Relaxed structures: Pm-3m NiAl(110) on P4/nmm Ba2OTe(001)

9 cells of NiAl(110) on 4 of Ba2OTe(001), with [1-1-2] along [110]; the film is strained by +1.9% and −4.0% in the plane and +0.4% along its normal. The learned potential PET-MAD placed the film on the substrate, for up to three pairs of terminations. DFT then relaxed up to 6 Å on each side of the interface, with the rest of the substrate held and the rest of the film rigid, and the same atoms of each slab alone.

The interface (54 Al, 32 Ba, 54 Ni, 16 O and 16 Te atoms), relaxed in r2SCAN+rVV10:
172
Lattice="5.0417 5.0417 0 -10.0835 10.0835 0 0 0 43.2" pbc="T T F"
Ba 0.003 2.524 6.647
Ba -5.038 7.565 6.647
Ba 0.003 7.565 6.647
Ba -5.038 12.607 6.647
Te -2.519 5.045 6.969
Te 2.523 5.045 6.969
Te -7.561 10.087 6.969
Te -2.519 10.087 6.969
O 0.005 2.526 9.027
O -5.037 7.567 9.027
O 0.005 7.567 9.027
O -5.037 12.609 9.027
Ba 2.514 2.521 9.929
Ba -0.006 5.042 9.933
Ba 5.036 5.042 9.933
Ba -2.528 7.563 9.929
Ba 2.514 7.563 9.929
Ba -5.048 10.083 9.933
Ba -0.006 10.083 9.933
Ba -2.528 12.605 9.929
O -2.521 5.042 10.81
O 2.521 5.042 10.81
O -7.563 10.084 10.81
O -2.521 10.084 10.81
Te 0 2.521 12.894
Te -5.042 7.563 12.894
Te 0 7.563 12.894
Te -5.042 12.604 12.894
Ba -2.521 5.042 13.248
Ba 2.521 5.042 13.248
Ba -7.563 10.084 13.248
Ba -2.521 10.084 13.248
Ba 0 2.521 16.563
Ba -5.042 7.563 16.563
Ba 0 7.563 16.563
Ba -5.042 12.604 16.563
Te -2.521 5.042 16.917
Te 2.521 5.042 16.917
Te -7.563 10.084 16.917
Te -2.521 10.084 16.917
O 0 2.521 19.002
O -5.042 7.563 19.002
O 0 7.563 19.002
O -5.042 12.604 19.002
Ba -0.012 5.018 19.866
Ba -5.027 5.067 19.873
Ba 2.54 7.542 19.898
Ba -7.549 7.579 19.884
Ba -2.542 7.579 19.895
Ba -5.032 10.088 19.902
Ba -7.571 12.59 19.878
Ba -5.045 15.118 19.905
O -7.557 10.092 20.741
O -2.51 5.037 20.773
O 2.465 5.041 20.762
O -2.466 10.075 20.755
Te -0.04 2.436 22.798
Te -5.012 7.619 22.769
Te -5.024 12.618 22.817
Ba 2.52 4.939 23.213
Ba -2.525 5.035 23.215
Ba -7.557 10.091 23.215
Ba -2.518 10.187 23.206
Te 0.013 7.563 23.422
Al -4.869 12.718 25.877
Al -0.344 1.554 26.114
Ni 0.175 7.683 26.219
Al -4.329 8.784 26.252
Al -7.643 12.187 26.344
Al -3.723 4.89 26.438
Al -0.948 5.433 26.395
Al 1.906 6.022 26.433
Al -7.132 8.219 26.353
Al -1.535 9.359 26.432
Ni -2.016 3.211 26.516
Ni 0.772 3.794 26.504
Ni 3.599 4.339 26.486
Ni -5.446 6.537 26.485
Ni -2.653 7.116 26.519
Ni -8.805 9.914 26.484
Ni -5.974 10.491 26.491
Ni -3.232 11.037 26.493
Ni 1.013 1.808 28.394
Al -0.644 3.494 28.421
Al 2.166 4.047 28.418
Ni 0.472 5.734 28.434
Ni 3.291 6.308 28.446
Al -4.036 6.837 28.422
Al -1.198 7.405 28.375
Al 1.566 7.963 28.375
Ni -5.706 8.514 28.408
Ni -0.107 9.633 28.447
Al -7.385 10.207 28.402
Al -4.587 10.753 28.413
Al -1.796 11.322 28.418
Ni -6.224 12.458 28.394
Ni -3.493 12.996 28.413
Al -5.134 14.698 28.409
Ni -2.337 5.167 28.493
Ni -2.914 9.067 28.461
Ni -2.059 3.2 30.432
Ni 0.757 3.759 30.442
Ni 3.55 4.324 30.435
Al 1.87 6.008 30.445
Ni -5.433 6.572 30.444
Ni -2.617 7.128 30.431
Ni 0.185 7.683 30.414
Al -7.112 8.244 30.434
Ni -8.777 9.93 30.431
Ni -5.988 10.483 30.431
Ni -3.187 11.046 30.439
Al -7.653 12.167 30.426
Al -4.862 12.726 30.446
Al -0.366 1.529 30.451
Al -3.747 4.882 30.461
Al -0.928 5.448 30.46
Al -4.311 8.801 30.454
Al -1.502 9.363 30.452
Ni 1.023 1.803 32.486
Al -0.659 3.484 32.479
Al 2.142 4.044 32.479
Ni -2.338 5.165 32.486
Ni 0.463 5.725 32.486
Ni 3.264 6.285 32.486
Al -4.02 6.845 32.479
Al -1.219 7.405 32.479
Al 1.582 7.965 32.479
Ni -5.699 8.526 32.486
Ni -2.899 9.086 32.486
Ni -0.098 9.646 32.486
Al -7.381 10.206 32.479
Al -4.58 10.766 32.479
Al -1.779 11.326 32.479
Ni -6.26 12.447 32.486
Ni -3.459 13.007 32.486
Al -5.14 14.688 32.479
Al -0.379 1.524 34.513
Ni -2.059 3.204 34.462
Ni 0.741 3.764 34.462
Ni 3.542 4.325 34.462
Al -3.74 4.885 34.513
Al -0.939 5.445 34.513
Al 1.861 6.005 34.513
Ni -5.421 6.565 34.462
Ni -2.62 7.126 34.462
Ni 0.181 7.686 34.462
Al -7.102 8.246 34.513
Al -4.301 8.806 34.513
Al -1.5 9.366 34.513
Ni -8.782 9.927 34.462
Ni -5.981 10.487 34.462
Ni -3.18 11.047 34.462
Al -7.662 12.167 34.513
Al -4.861 12.727 34.513
Ni 1.022 1.806 36.438
Ni -2.339 5.168 36.438
Ni 0.462 5.728 36.438
Ni 3.263 6.288 36.438
Ni -5.7 8.529 36.438
Ni -2.899 9.089 36.438
Ni -0.099 9.649 36.438
Ni -6.261 12.45 36.438
Ni -3.46 13.01 36.438
Al -0.659 3.487 36.599
Al 2.142 4.047 36.599
Al -4.02 6.848 36.599
Al -1.22 7.409 36.599
Al 1.582 7.969 36.599
Al -7.382 10.209 36.599
Al -4.581 10.77 36.599
Al -1.78 11.33 36.599
Al -5.141 14.691 36.599

The strained slab of Pm-3m NiAl(110) alone (54 Al and 54 Ni atoms), relaxed in r2SCAN+rVV10:
108
Lattice="5.0417 5.0417 0 -10.0835 10.0835 0 0 0 24" pbc="T T F"
Al -0.38 1.52 6.809
Al -3.741 4.882 6.809
Al -0.941 5.442 6.809
Al 1.86 6.002 6.809
Al -7.103 8.243 6.809
Al -4.302 8.803 6.809
Al -1.501 9.363 6.809
Al -7.663 12.164 6.809
Al -4.862 12.724 6.809
Ni -2.061 3.201 7.034
Ni 0.74 3.761 7.034
Ni 3.541 4.322 7.034
Ni -5.422 6.562 7.034
Ni -2.621 7.122 7.034
Ni 0.18 7.683 7.034
Ni -8.783 9.923 7.034
Ni -5.982 10.484 7.034
Ni -3.181 11.044 7.034
Al -0.66 3.481 8.937
Al 2.141 4.041 8.937
Al -4.021 6.842 8.937
Al -1.221 7.402 8.937
Al 1.58 7.963 8.937
Al -7.383 10.203 8.937
Al -4.582 10.763 8.937
Al -1.781 11.324 8.937
Al -5.142 14.685 8.937
Ni 1.02 1.8 8.956
Ni -2.341 5.162 8.956
Ni 0.46 5.722 8.956
Ni 3.261 6.282 8.956
Ni -5.702 8.523 8.956
Ni -2.901 9.083 8.956
Ni -0.1 9.643 8.956
Ni -6.262 12.444 8.956
Ni -3.461 13.004 8.956
Al -0.38 1.52 10.973
Ni -2.061 3.201 10.96
Ni 0.74 3.761 10.96
Ni 3.541 4.321 10.96
Al -3.741 4.881 10.973
Al -0.94 5.441 10.973
Al 1.861 6.002 10.973
Ni -5.422 6.562 10.96
Ni -2.621 7.122 10.96
Ni 0.18 7.682 10.96
Al -7.103 8.242 10.973
Al -4.301 8.803 10.973
Al -1.501 9.363 10.973
Ni -8.783 9.923 10.96
Ni -5.982 10.483 10.96
Ni -3.181 11.043 10.96
Al -7.663 12.164 10.973
Al -4.862 12.724 10.973
Ni 1.021 1.8 13.013
Al -0.661 3.481 13.005
Al 2.14 4.041 13.005
Ni -2.341 5.162 13.013
Ni 0.461 5.722 13.013
Ni 3.261 6.282 13.013
Al -4.022 6.842 13.005
Al -1.221 7.402 13.005
Al 1.58 7.962 13.005
Ni -5.702 8.523 13.013
Ni -2.901 9.083 13.013
Ni -0.1 9.643 13.013
Al -7.383 10.203 13.005
Al -4.582 10.763 13.005
Al -1.781 11.323 13.005
Ni -6.262 12.444 13.013
Ni -3.461 13.004 13.013
Al -5.142 14.685 13.005
Al -0.381 1.521 15.039
Ni -2.062 3.201 14.988
Ni 0.739 3.761 14.988
Ni 3.54 4.322 14.988
Al -3.742 4.882 15.039
Al -0.942 5.442 15.039
Al 1.859 6.002 15.039
Ni -5.423 6.562 14.988
Ni -2.622 7.123 14.988
Ni 0.179 7.683 14.988
Al -7.104 8.243 15.039
Al -4.303 8.803 15.039
Al -1.502 9.363 15.039
Ni -8.784 9.924 14.988
Ni -5.983 10.484 14.988
Ni -3.182 11.044 14.988
Al -7.664 12.164 15.039
Al -4.863 12.725 15.039
Ni 1.02 1.803 16.964
Ni -2.341 5.165 16.964
Ni 0.46 5.725 16.964
Ni 3.261 6.285 16.964
Ni -5.703 8.526 16.964
Ni -2.902 9.086 16.964
Ni -0.101 9.646 16.964
Ni -6.263 12.447 16.964
Ni -3.462 13.007 16.964
Al -0.661 3.484 17.126
Al 2.14 4.044 17.126
Al -4.022 6.845 17.126
Al -1.222 7.405 17.126
Al 1.579 7.966 17.126
Al -7.384 10.206 17.126
Al -4.583 10.767 17.126
Al -1.782 11.327 17.126
Al -5.143 14.688 17.126
